Relaxed structures from a DFT study of the In vacancy at the perfect screw dislocation in InP (F-43m)

They can include metastable forms and reference structures, such as a clean host or a free molecule. Learned potentials proposed many of the starting structures, and made any amorphous part.

The defect in the dipole's cell (In287P288, charge +3), relaxed in r2SCAN:
575
Lattice="22.1075 -20.4519 2.0873 21.4886 20.4519 -2.0897 0 0 16.707" pbc="T T T"
In 31.324 10.65 -1.042
P 14.393 9.731 -0.789
P 28.902 9.84 -0.814
In 14.387 7.17 -0.698
In 26.461 14.109 -0.651
P 26.5 6.425 -0.635
P 21.647 9.809 -0.577
In 16.802 10.595 -0.635
In 24.056 10.68 -0.631
P 16.798 13.154 -0.598
P 19.249 6.382 -0.546
In 21.651 7.256 -0.539
P 24.05 13.235 -0.549
In 19.206 14.024 -0.512
In 19.276 3.832 -0.392
P 19.178 16.578 -0.347
In 21.582 17.46 -0.329
In 17.108 0.412 -0.039
In 42.356 0.416 0.022
P 21.482 20.005 -0.031
P 14.78 -0.53 0.055
In 6.019 0.492 0.109
In 14.701 -3.07 0.419
P 5.915 3.031 0.421
In 37.427 3.773 0.427
P 26.735 -3.802 0.479
P 34.983 2.895 0.591
P 12.351 -4.043 0.74
In 8.326 3.837 0.688
In 12.286 -6.559 0.814
In 29.202 -3.472 0.774
P 8.327 6.407 0.797
P 31.62 -7.212 0.891
In 32.548 7.202 0.872
In 31.638 -9.802 1
P 10.746 9.772 1.037
P 32.543 9.76 1.001
In 10.745 7.199 1.144
P 9.839 -7.249 1.174
In 34.008 -6.322 1.23
In 30.138 3.802 1.175
P 30.131 6.358 1.17
P 33.944 -3.686 1.295
In 13.164 10.599 1.252
In 27.689 10.705 1.299
P 13.232 2.89 1.386
P 15.612 6.344 1.425
In 25.268 7.283 1.449
P 25.279 9.835 1.444
P 27.694 13.261 1.402
P 11.155 -0.612 1.526
P 27.74 2.955 1.534
In 18.019 7.208 1.527
P 18.014 9.765 1.468
In 20.422 10.636 1.513
In 15.574 14.011 1.469
P 4.942 -3.787 1.639
In 36.415 -2.999 1.635
In 7.341 -2.878 1.562
In 15.624 3.784 1.586
P 22.869 6.407 1.556
P 20.412 13.192 1.575
In 22.82 14.064 1.559
P 20.489 2.968 1.729
In 22.875 3.858 1.705
P 22.785 16.616 1.742
P 36.199 -0.454 1.973
In 13.463 0.382 2.011
In 20.607 0.428 2.047
P 18.218 -0.463 2.114
P 25.324 -0.479 2.078
In 2.377 0.45 2.08
In 38.676 0.395 2.087
P 7.236 -0.359 2.175
In 27.543 0.585 2.328
P 20.796 -17.49 2.396
In 23.203 -16.608 2.41
P 23.089 -3.85 2.422
In 18.281 -3.013 2.394
P 15.886 -3.895 2.531
In 25.485 -3.016 2.543
P 38.637 2.931 2.485
In 4.714 3.863 2.527
P 23.171 -14.053 2.566
In 18.328 -13.255 2.597
In 20.728 -9.83 2.622
P 20.716 -7.271 2.573
In 23.117 -6.408 2.599
P 15.907 -14.126 2.693
In 25.581 -13.197 2.654
P 18.318 -10.699 2.666
P 25.575 -10.632 2.689
In 15.888 -6.45 2.666
In 11.037 -3.018 2.698
In 27.984 -9.786 2.841
P 27.99 -7.215 2.767
P 9.554 3.119 2.849
In 33.835 3.795 2.806
In 13.479 -9.866 2.868
P 13.484 -7.313 2.914
P 30.498 -3.894 2.922
P 33.774 6.346 2.922
In 30.437 -6.495 3.008
In 9.484 0.583 3.096
In 31.329 10.66 3.126
P 35.267 -7.281 3.291
In 8.625 -6.33 3.307
P 31.364 3.121 3.308
P 11.982 6.342 3.284
In 28.919 7.253 3.292
P 28.913 9.812 3.342
In 11.99 3.768 3.402
P 14.373 9.771 3.388
P 8.662 -3.76 3.514
P 26.505 6.414 3.518
In 14.388 7.201 3.481
In 16.791 10.61 3.54
In 24.047 10.67 3.544
In 26.455 14.099 3.52
In 32.899 -3.072 3.558
P 19.237 6.36 3.632
In 21.638 7.243 3.639
P 21.64 9.797 3.598
P 16.778 13.173 3.572
P 24.045 13.224 3.626
P 37.661 -3.879 3.69
P 16.85 2.923 3.724
In 26.484 3.877 3.664
In 19.192 14.036 3.666
In 3.701 -2.953 3.774
In 40.074 -3.013 3.834
P 24.102 2.985 3.802
In 19.252 3.805 3.794
P 19.155 16.593 3.834
In 21.563 17.472 3.854
In 31.124 0.78 4.045
P 28.971 -0.481 4.135
P 39.981 -0.464 4.106
In 16.901 0.386 4.141
P 21.782 -0.459 4.166
P 3.528 -0.42 4.161
In 35.3 0.421 4.24
In 42.385 0.419 4.157
In 24.132 0.451 4.162
P 21.452 20.018 4.161
P 14.466 -0.487 4.256
In 5.904 0.447 4.251
P 24.418 -17.457 4.48
In 19.571 -16.648 4.505
P 19.483 -3.879 4.497
In 21.872 -3.004 4.49
In 14.632 -3.032 4.591
P 5.939 3.01 4.601
In 37.452 3.799 4.631
P 19.541 -14.093 4.67
P 26.794 -14.033 4.748
In 21.953 -13.222 4.66
P 21.941 -10.663 4.713
P 17.105 -7.304 4.741
P 24.34 -7.242 4.704
In 19.506 -6.433 4.658
P 26.716 -3.834 4.663
In 14.713 -13.273 4.821
In 17.113 -9.857 4.768
In 24.351 -9.806 4.765
In 26.749 -6.409 4.828
In 29.12 -3.046 4.844
P 33.014 -0.665 4.82
P 35.04 2.91 4.826
In 29.204 -13.198 4.942
P 14.705 -10.726 4.917
P 29.203 -10.639 4.946
P 12.193 -3.781 4.887
In 8.323 3.949 4.912
In 12.227 -6.373 4.98
P 8.313 6.483 4.991
P 31.654 -7.314 5.124
In 32.561 7.232 5.064
In 31.633 -9.877 5.197
P 10.756 9.761 5.239
P 32.545 9.786 5.177
P 9.831 -7.228 5.349
In 10.754 7.197 5.33
In 34.099 -6.596 5.425
P 30.127 6.452 5.384
P 34.165 -4.066 5.528
In 30.075 3.927 5.494
In 13.173 10.578 5.484
In 27.685 10.688 5.454
P 13.217 2.828 5.603
P 15.603 6.323 5.599
In 25.273 7.268 5.625
P 18.008 9.761 5.638
P 25.277 9.821 5.609
P 27.68 13.242 5.572
In 7.363 -2.925 5.714
P 22.87 6.402 5.726
In 18.012 7.198 5.704
In 20.418 10.635 5.688
P 20.411 13.194 5.745
In 15.583 13.985 5.676
In 22.822 14.071 5.731
P 4.947 -3.802 5.81
In 36.522 -3.074 5.827
P 27.701 3.007 5.752
In 15.614 3.754 5.779
P 20.493 2.965 5.904
In 22.882 3.854 5.885
P 22.792 16.626 5.911
In 9.463 0.543 6.051
P 18.19 -0.479 6.221
P 36.574 -0.53 6.19
In 20.562 0.422 6.214
In 27.704 0.483 6.196
P 7.119 -0.42 6.305
P 25.347 -0.426 6.265
In 38.914 0.409 6.272
In 2.364 0.451 6.294
In 13.373 0.346 6.449
P 20.795 -17.49 6.565
In 23.201 -16.612 6.58
P 23.087 -3.845 6.607
In 18.256 -3.023 6.558
P 23.173 -14.057 6.74
P 15.865 -3.907 6.665
In 25.473 -2.963 6.696
P 38.688 2.933 6.663
In 4.71 3.865 6.677
In 18.338 -13.242 6.779
In 25.582 -13.195 6.832
In 20.731 -9.824 6.803
P 20.717 -7.266 6.756
In 15.883 -6.459 6.828
In 23.12 -6.404 6.776
P 15.924 -14.105 6.888
P 18.322 -10.688 6.851
P 25.571 -10.636 6.864
P 27.979 -7.24 6.936
In 13.48 -9.855 7.01
In 27.985 -9.805 7.014
P 13.472 -7.303 7.012
P 30.426 -3.861 6.961
P 9.543 2.979 6.981
In 33.748 3.797 6.996
In 30.396 -6.431 7.138
In 11.047 -3.128 7.132
P 32.995 -0.673 7.051
P 33.77 6.355 7.107
In 31.324 10.658 7.311
In 8.607 -6.354 7.493
In 32.861 -3.188 7.505
P 31.338 2.971 7.484
P 11.969 6.333 7.468
In 28.884 7.319 7.491
P 28.898 9.859 7.525
P 35.277 -7.312 7.584
P 11.165 -0.613 7.617
In 11.94 3.765 7.56
P 14.39 9.728 7.585
P 8.617 -3.798 7.724
P 26.491 6.433 7.707
In 14.388 7.167 7.665
In 16.8 10.591 7.725
In 24.057 10.678 7.712
In 26.462 14.107 7.693
P 19.254 6.377 7.809
In 21.658 7.249 7.818
P 21.649 9.804 7.772
P 16.794 13.15 7.767
P 24.05 13.234 7.797
In 19.201 14.025 7.848
P 37.672 -3.911 7.935
In 3.711 -2.937 7.943
P 16.894 2.936 7.911
In 26.486 3.888 7.855
In 40.071 -3.022 8.041
P 24.099 3.002 7.989
In 19.286 3.826 7.977
P 19.17 16.58 8.023
In 21.574 17.462 8.033
P 28.927 -0.452 8.24
In 35.196 0.355 8.17
P 3.607 -0.399 8.343
P 21.749 -0.441 8.347
In 17.124 0.411 8.339
In 24.118 0.464 8.319
P 21.472 20.007 8.345
P 14.791 -0.527 8.42
P 39.992 -0.478 8.376
In 42.379 0.419 8.38
In 6.013 0.492 8.465
In 31.25 0.562 8.471
P 24.411 -17.452 8.658
In 19.601 -16.628 8.687
P 19.461 -3.867 8.671
In 21.852 -2.987 8.658
P 19.559 -14.079 8.847
In 21.968 -13.213 8.836
In 19.495 -6.423 8.834
P 26.735 -3.822 8.8
In 14.706 -3.068 8.779
P 5.913 3.032 8.776
In 37.423 3.767 8.781
P 26.798 -14.028 8.927
P 21.951 -10.657 8.889
In 17.103 -9.845 8.948
In 24.358 -9.798 8.942
P 17.091 -7.288 8.921
P 24.347 -7.237 8.877
In 29.134 -2.951 8.928
P 35.014 2.841 8.947
In 14.702 -13.246 9.002
In 26.751 -6.384 8.987
In 8.324 3.839 9.043
P 14.685 -10.688 9.094
P 29.207 -10.611 9.135
P 12.355 -4.04 9.096
In 29.202 -13.169 9.153
In 12.288 -6.556 9.169
P 8.327 6.409 9.155
In 32.56 7.255 9.239
P 31.633 -7.252 9.268
In 31.635 -9.825 9.369
P 10.743 9.778 9.411
P 32.556 9.807 9.362
P 9.84 -7.242 9.525
P 30.123 6.499 9.542
In 10.742 7.204 9.508
In 34.031 -6.407 9.622
In 30.129 3.971 9.573
In 13.164 10.596 9.635
In 27.69 10.722 9.646
P 34 -3.812 9.726
P 13.236 2.89 9.745
P 27.697 13.276 9.749
P 15.617 6.343 9.785
In 25.275 7.301 9.803
P 18.02 9.764 9.825
P 25.281 9.851 9.79
In 15.573 14 9.842
In 7.342 -2.878 9.913
P 11.16 -0.61 9.881
P 27.751 3.025 9.905
In 15.63 3.783 9.945
P 22.881 6.408 9.913
In 18.026 7.206 9.882
In 20.428 10.634 9.865
P 20.416 13.19 9.929
In 22.825 14.061 9.911
P 4.942 -3.787 9.988
In 36.438 -3.044 10.004
P 20.511 2.967 10.099
In 22.901 3.855 10.079
P 22.787 16.613 10.097
In 27.67 0.474 10.244
P 36.269 -0.497 10.339
P 25.329 -0.417 10.428
In 13.469 0.384 10.372
In 38.706 0.389 10.446
In 2.37 0.452 10.444
P 18.249 -0.454 10.5
P 7.235 -0.358 10.527
In 20.648 0.43 10.475
P 20.807 -17.485 10.75
In 23.211 -16.601 10.765
P 23.082 -3.84 10.766
In 18.294 -3.005 10.766
In 25.467 -2.954 10.812
P 38.654 2.928 10.832
P 23.176 -14.047 10.922
P 20.719 -7.266 10.924
In 23.119 -6.395 10.939
P 15.897 -3.883 10.893
In 4.716 3.871 10.882
P 15.922 -14.127 11.046
In 18.336 -13.252 10.952
In 25.585 -13.186 11.008
P 18.324 -10.695 11.019
P 25.579 -10.623 11.042
In 20.731 -9.824 10.974
In 15.899 -6.437 11.025
P 27.989 -7.196 11.106
P 30.443 -3.786 11.105
In 11.042 -3.013 11.054
In 33.791 3.802 11.117
In 13.493 -9.84 11.228
In 27.985 -9.762 11.19
P 9.554 3.122 11.203
P 13.494 -7.291 11.273
In 30.404 -6.361 11.292
In 31.292 0.617 11.339
P 33.795 6.362 11.265
In 9.484 0.584 11.446
In 31.338 10.692 11.486
P 31.356 3.141 11.633
P 11.984 6.345 11.641
P 35.264 -7.288 11.709
In 8.63 -6.321 11.659
In 28.906 7.332 11.664
P 28.913 9.877 11.708
In 11.988 3.771 11.757
In 14.391 7.201 11.84
P 14.38 9.769 11.758
P 8.667 -3.752 11.865
In 32.809 -3.013 11.864
P 26.507 6.469 11.88
In 16.798 10.607 11.898
In 24.056 10.672 11.899
P 16.785 13.169 11.938
In 26.461 14.099 11.875
In 26.524 3.926 11.959
P 19.246 6.363 11.987
In 21.648 7.247 11.991
P 21.648 9.8 11.951
P 24.052 13.225 11.978
In 19.197 14.033 12.023
P 37.649 -3.893 12.084
In 3.703 -2.954 12.126
P 16.859 2.925 12.081
In 40.058 -3.017 12.207
P 29.075 -0.392 12.231
P 24.157 3.008 12.177
In 19.261 3.808 12.15
P 19.157 16.589 12.195
In 21.564 17.469 12.21
P 39.945 -0.469 12.502
P 3.529 -0.421 12.518
In 16.913 0.39 12.509
In 35.238 0.386 12.545
In 42.356 0.416 12.534
P 21.448 20.014 12.521
P 14.476 -0.48 12.617
P 21.94 -0.411 12.574
In 5.904 0.451 12.603
In 24.354 0.479 12.595
P 24.42 -17.453 12.837
In 19.58 -16.643 12.857
P 19.529 -3.853 12.859
P 26.704 -3.797 12.948
In 21.925 -2.962 12.852
P 32.898 -0.571 12.912
P 19.549 -14.087 13.026
In 21.959 -13.212 13.016
P 24.348 -7.223 13.047
In 19.53 -6.41 13.013
In 14.642 -3.024 12.952
In 29.065 -2.876 12.993
P 5.941 3.014 12.954
In 37.455 3.798 12.965
P 26.798 -14.023 13.103
P 21.948 -10.652 13.066
In 17.129 -9.841 13.121
In 24.356 -9.788 13.115
P 17.128 -7.287 13.097
P 35.049 2.894 13.113
In 14.725 -13.26 13.165
In 26.749 -6.362 13.152
P 12.201 -3.766 13.244
In 29.207 -13.178 13.295
P 14.723 -10.712 13.269
P 29.204 -10.614 13.296
In 12.236 -6.356 13.337
In 8.324 3.958 13.263
P 8.315 6.494 13.341
P 31.62 -7.224 13.435
In 32.581 7.266 13.391
In 31.619 -9.805 13.542
P 32.563 9.812 13.53
P 10.75 9.793 13.573
P 9.838 -7.201 13.708
In 30.158 4.003 13.745
P 30.153 6.522 13.73
In 10.752 7.222 13.675
In 34.058 -6.503 13.8
In 13.165 10.609 13.833
In 27.686 10.701 13.829
P 34.055 -3.959 13.9
P 27.681 13.253 13.937
P 13.215 2.829 13.952
P 15.607 6.321 13.952
In 25.278 7.282 13.986
P 18.016 9.761 13.992
P 25.278 9.834 13.976
In 20.425 10.634 14.039
In 15.577 13.998 14.029
In 7.366 -2.922 14.066
P 27.775 3.156 14.07
In 15.611 3.754 14.127
P 22.875 6.416 14.086
In 18.014 7.2 14.054
P 20.42 13.192 14.098
In 22.83 14.068 14.084
P 4.953 -3.802 14.162
In 36.449 -3.079 14.19
In 22.892 3.87 14.22
In 28.308 0.707 14.342
P 20.505 2.971 14.259
P 22.802 16.623 14.261
In 9.461 0.547 14.399
P 18.233 -0.467 14.577
P 36.436 -0.53 14.574
In 20.616 0.427 14.567
In 2.361 0.45 14.649
P 7.12 -0.418 14.655
P 25.797 -0.297 14.694
In 38.816 0.395 14.654
In 13.36 0.347 14.799
P 20.793 -17.49 14.922
In 23.2 -16.61 14.936
In 18.28 -3.011 14.913
P 15.886 -3.896 15.021
P 23.184 -3.783 14.967
In 25.579 -2.849 15.001
P 38.667 2.93 15.014
In 4.711 3.867 15.031
P 23.177 -14.052 15.095
In 18.343 -13.234 15.132
P 20.751 -7.237 15.111
In 23.158 -6.355 15.12
P 15.928 -14.105 15.235
In 25.586 -13.184 15.185
P 18.336 -10.676 15.205
P 25.579 -10.62 15.215
In 20.746 -9.801 15.156
In 15.899 -6.449 15.181
P 32.617 -0.345 15.15
P 27.978 -7.198 15.275
P 30.323 -3.704 15.273
P 9.542 2.982 15.33
In 33.78 3.736 15.254
In 13.496 -9.839 15.359
In 27.991 -9.775 15.362
P 13.487 -7.288 15.367
P 33.738 6.301 15.435
In 30.387 -6.353 15.46
In 11.044 -3.125 15.486
P 31.309 2.849 15.746
In 32.719 -2.927 15.798
P 11.969 6.339 15.807
P 35.261 -7.273 15.928
In 8.607 -6.347 15.853
P 30.791 0.692 15.891
In 11.938 3.77 15.906
In 28.9 7.296 15.85
P 11.156 -0.611 15.971
P 8.615 -3.792 16.081
In 26.477 3.876 16.155
P 37.647 -3.895 16.283
In 3.718 -2.939 16.295
P 16.886 2.938 16.257
P 24.101 3.007 16.335
In 40.056 -3.024 16.391
In 35.07 0.441 16.519
In 24.25 0.468 16.593
P 39.958 -0.48 16.728
P 3.615 -0.401 16.691
P 21.85 -0.423 16.686
P 24.411 -17.452 17.012
In 19.588 -16.635 17.039
P 19.495 -3.856 17.023
In 21.892 -2.972 17.001
P 19.554 -14.084 17.201
In 21.964 -13.214 17.188
P 21.952 -10.654 17.242
P 24.346 -7.23 17.234
In 19.508 -6.417 17.184
P 26.801 -14.024 17.279
In 14.683 -13.274 17.345
In 17.1 -9.852 17.299
In 24.361 -9.799 17.294
P 17.1 -7.29 17.273
In 26.751 -6.41 17.347
P 14.679 -10.709 17.443
In 29.205 -13.16 17.503
P 29.21 -10.597 17.482
